Relaxed structures: P2/c Lu2WO6(101) on P4/nmm Ba2OTe(001)

1 cell of Lu2WO6(101) on 3 of Ba2OTe(001), with [010] along [100]; the film is strained by +1.6% and −3.2% in the plane and +1.0% along its normal. The learned potential PET-MAD placed the film on the substrate, for up to three pairs of terminations. DFT then relaxed up to 6 Å on each side of the interface, with the rest of the substrate held and the rest of the film rigid, and the same atoms of each slab alone.

The interface (24 Ba, 28 Lu, 96 O, 12 Te and 14 W atoms), relaxed in r2SCAN+rVV10:
174
Lattice="5.0417 0 0 0 15.1252 0 0 0 51.2" pbc="T T F"
Ba 0.003 2.524 6.575
Ba 0.003 7.565 6.575
Ba 0.003 12.607 6.575
Te 2.523 0.003 6.897
Te 2.523 5.045 6.897
Te 2.523 10.087 6.897
O 0.005 2.526 8.955
O 0.005 7.567 8.955
O 0.005 12.609 8.955
Ba 5.036 0 9.861
Ba 2.514 2.521 9.857
Ba 5.036 5.042 9.861
Ba 2.514 7.563 9.857
Ba 5.036 10.083 9.861
Ba 2.514 12.605 9.857
O 2.521 0 10.738
O 2.521 5.042 10.738
O 2.521 10.084 10.738
Te 0 2.521 12.822
Te 0 7.563 12.822
Te 0 12.604 12.822
Ba 2.521 0 13.176
Ba 2.521 5.042 13.176
Ba 2.521 10.084 13.176
Ba 0 2.521 16.491
Ba 0 7.563 16.491
Ba 0 12.604 16.491
Te 2.521 0 16.845
Te 2.521 5.042 16.845
Te 2.521 10.084 16.845
O 0 2.521 18.929
O 0 7.563 18.929
O 0 12.604 18.929
Ba 2.527 2.505 19.719
Ba 0.004 10.1 19.832
Ba 2.538 12.578 19.831
Ba 5.03 5.12 19.858
Ba 2.52 7.62 19.869
Ba 0.046 15.045 19.852
O 2.521 10.069 20.657
O 2.634 0.176 20.815
O 2.492 4.859 20.908
Te 0.084 12.608 22.51
Te 4.955 7.546 22.652
Ba 2.5 10.17 23.218
Ba 2.436 5.286 23.333
Ba 2.674 14.819 23.335
Te 0.652 2.331 24.607
O 1.284 9.539 25.546
O 3.748 10.902 25.513
O 3.616 14.404 25.749
O 1.24 12.163 25.831
O 3.631 4.818 25.937
O 0.704 6.509 25.983
W 0.201 10.809 26.421
Lu 4.916 0.386 26.828
Lu 2.464 3.23 26.932
Lu 2.841 12.938 26.956
Lu 1.767 8.14 27.065
W 4.714 5.637 27.154
O 0.2 9.398 27.739
O 3.542 1.671 27.83
O 0.95 4.411 27.758
O 3.438 6.878 27.796
O 4.525 11.933 27.82
O 1.373 14.364 27.819
O 1.087 1.689 28.396
O 3.583 4.308 28.456
O 0.809 6.845 28.566
O 3.832 14.458 28.569
O 2.765 9.395 28.651
O 1.86 11.794 28.713
W 2.383 0.45 29.062
Lu 4.489 8.287 29.413
Lu 0.188 13.047 29.55
Lu 4.609 2.805 29.61
Lu 2.219 5.527 29.553
W 2.31 10.586 30.008
O 1.781 14.402 30.334
O 2.875 1.666 30.367
O 0.873 9.498 30.497
O 0.913 4.161 30.564
O 3.717 11.769 30.621
O 3.755 6.652 30.652
O 3.389 9.325 31.142
O 3.494 4.21 31.208
O 1.241 11.825 31.235
O 1.265 6.488 31.33
O 4.308 14.41 31.313
O 0.371 1.603 31.412
W 4.858 5.42 31.801
Lu 2.645 13.227 32.08
Lu 1.981 2.913 32.244
Lu 4.884 10.478 32.244
Lu 2.647 7.725 32.408
W 4.858 0.407 32.687
O 0.376 4.227 33.077
O 4.31 6.54 33.176
O 1.267 14.47 33.16
O 3.442 1.558 33.286
O 1.242 9.13 33.251
O 3.365 11.617 33.357
O 3.793 14.276 33.848
O 0.873 1.639 33.945
O 3.716 9.204 33.915
O 2.848 4.225 34.025
O 0.849 11.421 34.045
O 1.744 6.545 34.126
W 2.299 10.357 34.512
Lu 4.51 3.04 34.794
Lu 2.272 0.291 34.957
Lu 0.133 7.853 34.959
Lu 4.51 12.664 35.12
W 2.297 5.345 35.4
O 1.739 9.166 35.792
O 0.844 4.287 35.868
O 2.848 11.477 35.888
O 3.713 6.498 36
O 0.872 14.069 35.965
O 3.793 1.432 36.071
O 3.361 4.089 36.558
O 3.439 14.147 36.627
O 1.241 6.575 36.661
O 4.308 9.161 36.738
O 1.265 1.238 36.755
O 0.371 11.479 36.837
W 4.858 0.17 37.226
Lu 2.645 7.978 37.506
Lu 4.884 5.228 37.67
Lu 1.981 12.788 37.669
Lu 2.647 2.475 37.833
W 4.858 10.283 38.113
O 0.376 14.103 38.503
O 4.31 1.29 38.601
O 1.267 9.221 38.585
O 1.242 3.881 38.676
O 3.442 11.433 38.712
O 3.365 6.367 38.782
O 3.7 3.944 39.311
O 3.811 9.036 39.332
O 0.898 6.215 39.415
O 0.883 11.531 39.369
O 1.714 1.255 39.602
O 2.843 13.998 39.635
W 2.313 5.119 39.94
Lu 4.622 12.925 40.347
Lu 0.121 2.708 40.436
Lu 2.229 10.173 40.364
Lu 4.59 7.41 40.567
W 2.302 0.134 40.883
O 1.794 3.934 41.216
O 3.827 1.126 41.269
O 2.871 6.29 41.273
O 0.994 8.762 41.496
O 3.682 11.31 41.463
O 1 14.078 41.59
O 1.353 1.414 42.129
O 0.412 6.127 42.135
O 4.343 3.709 42.189
O 1.079 11.216 42.217
O 3.478 13.989 42.275
O 3.652 8.698 42.458
W 4.987 9.892 42.946
Lu 2.705 12.23 43.003
Lu 4.758 0.404 43.051
Lu 1.977 7.248 43.122
Lu 2.529 2.959 43.217
W 4.895 5.048 43.573
O 3.145 5.266 43.965
O 0.991 9.096 44.102
O 4.074 11.009 44.079
O 3.441 1.39 44.172
O 0.775 3.681 44.296
O 0.644 6.343 44.574

The strained slab of P2/c Lu2WO6(101) alone (28 Lu, 84 O and 14 W atoms), relaxed in r2SCAN+rVV10:
126
Lattice="5.0417 0 0 0 15.1252 0 0 0 33.6" pbc="T T F"
O 0.73 9.349 7.279
O 0.843 12.039 7.548
O 0.877 6.582 7.729
O 3.48 14.308 7.67
O 3.975 4.634 7.771
O 3.222 10.521 7.795
W 4.955 10.661 8.239
Lu 2.607 12.719 8.607
Lu 4.824 0.156 8.735
Lu 1.902 8.352 8.759
Lu 2.638 3.379 8.862
W 4.9 5.746 8.886
O 3.585 6.956 9.42
O 3.585 1.691 9.539
O 1.055 4.478 9.603
O 4.381 11.986 9.642
O 0.407 9.551 9.694
O 1.392 14.278 9.666
O 1.105 1.667 10.111
O 3.649 4.342 10.337
O 0.958 6.934 10.309
O 2.886 9.396 10.499
O 1.822 11.757 10.55
O 3.888 14.556 10.51
W 2.367 0.432 10.876
Lu 4.595 8.293 11.239
Lu 4.664 2.777 11.425
Lu 2.236 5.544 11.393
Lu 0.172 12.99 11.351
W 2.345 10.576 11.83
O 2.866 1.71 12.124
O 1.757 14.438 12.164
O 0.925 4.168 12.385
O 3.795 6.658 12.439
O 0.95 9.467 12.374
O 3.721 11.765 12.464
O 3.45 9.31 12.976
O 3.502 4.229 13.055
O 1.252 11.834 13.064
O 4.319 14.419 13.142
O 0.382 1.612 13.241
O 1.276 6.497 13.159
W 4.869 5.429 13.63
Lu 2.656 13.236 13.91
Lu 1.992 2.922 14.073
Lu 4.895 10.487 14.073
Lu 2.658 7.734 14.237
W 4.869 0.416 14.516
O 0.387 4.236 14.906
O 4.321 6.549 15.005
O 1.278 14.479 14.989
O 3.453 1.567 15.115
O 1.253 9.139 15.08
O 3.376 11.626 15.186
O 3.727 9.213 15.744
O 3.804 14.285 15.677
O 0.884 1.648 15.774
O 2.859 4.234 15.854
O 0.86 11.43 15.874
O 1.756 6.554 15.955
W 2.31 10.366 16.341
Lu 4.521 3.049 16.623
Lu 2.283 0.3 16.786
Lu 0.144 7.861 16.788
Lu 4.521 12.673 16.949
W 2.309 5.354 17.229
O 1.75 9.175 17.621
O 0.855 4.296 17.698
O 2.86 11.486 17.718
O 3.724 6.507 17.829
O 0.883 14.078 17.794
O 3.804 1.441 17.9
O 3.372 4.098 18.387
O 1.252 6.584 18.49
O 3.45 14.156 18.456
O 1.276 1.247 18.584
O 4.319 9.169 18.567
O 0.382 11.488 18.666
W 4.869 0.179 19.055
Lu 2.656 7.986 19.335
Lu 4.895 5.237 19.499
Lu 1.992 12.797 19.499
Lu 2.658 2.484 19.662
W 4.869 10.291 19.942
O 0.387 14.112 20.332
O 4.321 1.299 20.43
O 1.278 9.23 20.415
O 1.253 3.889 20.505
O 3.453 11.442 20.541
O 3.376 6.376 20.611
O 3.711 3.953 21.14
O 0.909 6.224 21.244
O 3.822 9.045 21.161
O 0.894 11.54 21.198
O 1.725 1.264 21.431
O 2.854 14.007 21.465
W 2.324 5.127 21.769
Lu 2.24 10.181 22.193
Lu 4.633 12.934 22.177
Lu 0.133 2.717 22.265
Lu 4.601 7.419 22.396
W 2.314 0.142 22.712
O 1.805 3.942 23.045
O 3.838 1.135 23.098
O 2.882 6.299 23.102
O 1.006 8.771 23.325
O 3.693 11.319 23.293
O 1.012 14.086 23.419
O 1.364 1.423 23.958
O 4.354 3.718 24.018
O 0.423 6.136 23.964
O 1.09 11.225 24.046
O 3.489 13.998 24.104
O 3.663 8.707 24.287
W 4.998 9.9 24.775
Lu 2.716 12.239 24.832
Lu 4.769 0.413 24.881
Lu 2.541 2.968 25.046
Lu 1.988 7.257 24.951
W 4.906 5.057 25.402
O 3.156 5.275 25.794
O 1.002 9.105 25.931
O 4.086 11.018 25.909
O 3.452 1.399 26.001
O 0.786 3.69 26.125
O 0.655 6.352 26.403

The interface (24 Ba, 28 Lu, 96 O, 12 Te and 14 W atoms), relaxed in r2SCAN+rVV10:
174
Lattice="5.0417 0 0 0 15.1252 0 0 0 51.2" pbc="T T F"
Ba 0.003 2.524 6.733
Ba 0.003 7.565 6.733
Ba 0.003 12.607 6.733
Te 2.523 0.003 7.055
Te 2.523 5.045 7.055
Te 2.523 10.087 7.055
O 0.005 2.526 9.113
O 0.005 7.567 9.113
O 0.005 12.609 9.113
Ba 5.036 0 10.019
Ba 2.514 2.521 10.015
Ba 5.036 5.042 10.019
Ba 2.514 7.563 10.015
Ba 5.036 10.083 10.019
Ba 2.514 12.605 10.015
O 2.521 0 10.896
O 2.521 5.042 10.896
O 2.521 10.084 10.896
Te 0 2.521 12.98
Te 0 7.563 12.98
Te 0 12.604 12.98
Ba 2.521 0 13.334
Ba 2.521 5.042 13.334
Ba 2.521 10.084 13.334
Ba 0 2.521 16.649
Ba 0 7.563 16.649
Ba 0 12.604 16.649
Te 2.521 0 17.003
Te 2.521 5.042 17.003
Te 2.521 10.084 17.003
O 0 2.521 19.088
O 0 7.563 19.088
O 0 12.604 19.088
Ba 2.523 2.544 19.84
Ba 0.019 5.119 19.988
Ba 2.522 7.614 20.017
Ba 5.018 10.107 20.02
Ba 2.519 12.579 20.043
Ba 0.021 15.052 19.976
O 2.55 0.189 20.93
O 2.576 4.916 20.923
O 2.481 10.069 20.892
Te 4.985 12.593 22.725
Te 5.008 7.567 22.858
Ba 2.593 5.3 23.411
Ba 2.383 10.146 23.414
Ba 2.694 15.121 23.408
Te 0.446 2.707 24.548
O 1.202 14.664 25.489
O 3.369 5.155 25.939
O 1.523 7.704 25.875
O 1.217 12.059 25.924
O 3.731 14.057 25.899
O 3.317 9.67 25.996
Lu 0.032 6.176 26.606
W 2.166 13.5 26.579
Lu 2.478 3.534 26.83
Lu 0.054 0.571 26.961
Lu 4.627 11.095 27.046
W 2.409 8.58 27.164
O 3.756 2.076 27.745
O 3.785 7.425 27.67
O 0.841 4.585 27.788
O 1.088 9.765 27.848
O 3.014 12.256 27.763
O 1.728 14.686 27.942
O 1.183 2.142 28.351
O 1.309 7.256 28.399
O 3.393 4.359 28.648
O 3.54 9.771 28.59
O 0.457 12.365 28.656
O 4.272 14.675 28.726
W 4.876 3.317 29.047
Lu 2.124 11.134 29.418
Lu 2.663 0.855 29.518
Lu 4.86 8.37 29.514
Lu 2.051 5.711 29.652
W 4.885 13.488 30.014
O 4.349 2.083 30.294
O 0.393 4.478 30.362
O 3.478 7.04 30.546
O 3.503 12.363 30.519
O 1.226 14.673 30.628
O 1.3 9.529 30.656
O 0.939 12.214 31.144
O 1.012 7.073 31.199
O 3.81 14.708 31.233
O 1.836 2.168 31.311
O 3.834 9.371 31.328
O 2.94 4.487 31.41
W 2.386 8.303 31.799
Lu 0.172 0.985 32.078
Lu 4.55 5.796 32.242
Lu 2.411 13.361 32.242
Lu 0.174 10.608 32.406
W 2.385 3.29 32.685
O 2.945 7.11 33.075
O 3.836 2.228 33.158
O 1.837 9.423 33.174
O 3.811 12.013 33.249
O 0.969 4.441 33.284
O 0.892 14.5 33.355
O 1.32 2.034 33.846
O 3.442 4.522 33.943
O 1.243 12.087 33.913
O 0.375 7.108 34.023
O 3.418 14.305 34.044
O 4.314 9.428 34.124
W 4.868 13.24 34.51
Lu 2.037 5.923 34.792
Lu 4.841 3.175 34.955
Lu 2.702 10.736 34.958
Lu 2.037 0.422 35.118
W 4.867 8.229 35.398
O 4.308 12.049 35.79
O 3.413 7.171 35.867
O 0.376 14.36 35.887
O 3.441 1.827 35.964
O 1.241 9.381 35.998
O 1.32 4.315 36.069
O 0.966 1.905 36.625
O 0.888 6.973 36.556
O 3.81 9.458 36.659
O 1.836 12.044 36.736
O 3.834 4.122 36.753
O 2.94 14.362 36.835
W 2.386 3.054 37.224
Lu 0.172 10.861 37.504
Lu 4.55 0.546 37.668
Lu 2.411 8.111 37.668
Lu 0.174 5.358 37.831
W 2.385 13.166 38.111
O 2.945 1.861 38.501
O 1.837 4.173 38.599
O 3.836 12.104 38.584
O 3.811 6.764 38.674
O 0.969 14.317 38.71
O 0.892 9.25 38.781
O 1.21 6.816 39.283
O 1.332 11.914 39.298
O 3.452 9.091 39.428
O 3.466 14.41 39.366
O 0.461 1.886 39.613
O 4.355 4.262 39.754
W 4.874 8.025 39.911
Lu 2.078 0.581 40.335
Lu 2.626 5.556 40.353
Lu 4.833 13.057 40.425
Lu 2.129 10.331 40.609
W 4.988 3.031 40.945
O 4.258 6.799 41.173
O 3.506 1.922 41.334
O 0.374 9.13 41.274
O 3.569 11.653 41.418
O 1.214 14.197 41.538
O 1.354 4.161 41.55
O 1.741 6.858 41.998
O 0.945 1.744 42.21
O 1.106 11.651 42.228
O 2.934 9.186 42.334
O 3.658 14.071 42.282
O 4.019 4.134 42.447
W 2.397 12.847 42.909
Lu 0.015 5.901 42.963
Lu 4.622 10.275 43.033
Lu 2.64 2.7 43.115
Lu 0.037 0.121 43.293
W 2.234 7.819 43.533
O 3.362 11.833 44.02
O 3.913 7.451 44.065
O 1.456 13.768 44.118
O 3.7 1.377 44.179
O 1.128 9.101 44.177
O 1.468 6.364 44.419

The strained slab of P2/c Lu2WO6(101) alone (28 Lu, 84 O and 14 W atoms), relaxed in r2SCAN+rVV10:
126
Lattice="5.0417 0 0 0 15.1252 0 0 0 32" pbc="T T F"
O 1.468 15.08 6.602
O 3.723 5 6.873
O 1.443 7.722 6.905
O 1.125 12.343 6.865
O 3.351 9.654 7.007
O 3.915 14 6.974
W 2.228 13.634 7.493
Lu 0.061 6.246 7.749
Lu 2.666 3.651 7.872
Lu 0.029 0.438 8.036
Lu 4.599 11.183 7.999
W 2.39 8.636 8.119
O 4.071 2.233 8.493
O 3.675 7.416 8.728
O 2.932 12.272 8.703
O 0.986 4.615 8.787
O 1.081 9.829 8.799
O 1.725 14.605 9.022
O 1.389 2.183 9.441
O 1.227 7.278 9.462
O 3.542 9.822 9.59
O 3.522 4.414 9.652
O 0.37 12.337 9.713
O 4.251 14.686 9.801
W 5.008 3.314 10.036
Lu 2.112 11.146 10.385
Lu 4.826 8.414 10.545
Lu 2.625 0.778 10.63
Lu 2.095 5.757 10.65
W 4.87 13.457 11.068
O 4.351 2.072 11.21
O 0.463 4.47 11.362
O 3.492 7.056 11.601
O 3.454 12.379 11.554
O 1.297 9.551 11.683
O 1.203 14.676 11.702
O 1.02 7.081 12.247
O 0.911 12.232 12.194
O 3.8 14.72 12.278
O 1.825 2.181 12.356
O 3.823 9.384 12.372
O 2.93 4.499 12.454
W 2.375 8.316 12.844
Lu 0.162 0.998 13.123
Lu 4.54 5.808 13.287
Lu 2.4 13.373 13.287
Lu 0.163 10.62 13.45
W 2.375 3.303 13.73
O 2.934 7.123 14.12
O 3.825 2.241 14.203
O 1.827 9.435 14.219
O 0.959 4.454 14.329
O 3.801 12.026 14.293
O 0.881 14.513 14.4
O 1.31 2.047 14.891
O 3.432 4.535 14.988
O 1.232 12.1 14.957
O 0.365 7.121 15.067
O 3.407 14.317 15.088
O 4.303 9.441 15.169
W 4.857 13.252 15.555
Lu 2.026 5.936 15.836
Lu 4.83 3.187 16
Lu 2.691 10.748 16.002
Lu 2.026 0.434 16.163
W 4.856 8.241 16.442
O 4.297 12.062 16.835
O 3.402 7.183 16.911
O 0.365 14.373 16.931
O 3.43 1.839 17.008
O 1.23 9.394 17.043
O 1.309 4.328 17.114
O 0.878 6.985 17.601
O 0.956 1.917 17.669
O 3.8 9.471 17.703
O 3.823 4.134 17.798
O 1.825 12.056 17.781
O 2.93 14.375 17.88
W 2.375 3.066 18.269
Lu 0.162 10.873 18.549
Lu 4.54 0.559 18.712
Lu 2.4 8.124 18.712
Lu 0.163 5.371 18.876
W 2.375 13.178 19.155
O 2.934 1.873 19.546
O 1.827 4.186 19.644
O 3.825 12.117 19.628
O 3.801 6.776 19.719
O 0.881 9.263 19.825
O 0.959 14.329 19.754
O 1.199 6.829 20.327
O 1.322 11.927 20.343
O 3.455 14.423 20.411
O 3.441 9.103 20.473
O 0.451 1.899 20.658
O 4.345 4.275 20.799
W 4.863 8.037 20.955
Lu 2.067 0.594 21.379
Lu 2.615 5.569 21.398
Lu 4.822 13.069 21.47
Lu 2.118 10.344 21.654
W 4.977 3.043 21.99
O 4.248 6.811 22.217
O 0.363 9.143 22.319
O 3.495 1.935 22.378
O 3.558 11.665 22.463
O 1.343 4.173 22.595
O 1.204 14.209 22.582
O 1.731 6.871 23.043
O 0.935 1.756 23.255
O 1.095 11.663 23.273
O 3.647 14.084 23.327
O 2.923 9.198 23.378
O 4.009 4.147 23.492
Lu 0.004 5.913 24.008
W 2.386 12.86 23.954
Lu 4.611 10.288 24.078
Lu 2.629 2.712 24.16
Lu 0.027 0.134 24.337
W 2.224 7.831 24.577
O 3.902 7.464 25.109
O 3.352 11.846 25.064
O 3.689 1.389 25.224
O 1.117 9.113 25.222
O 1.445 13.78 25.163
O 1.458 6.377 25.463
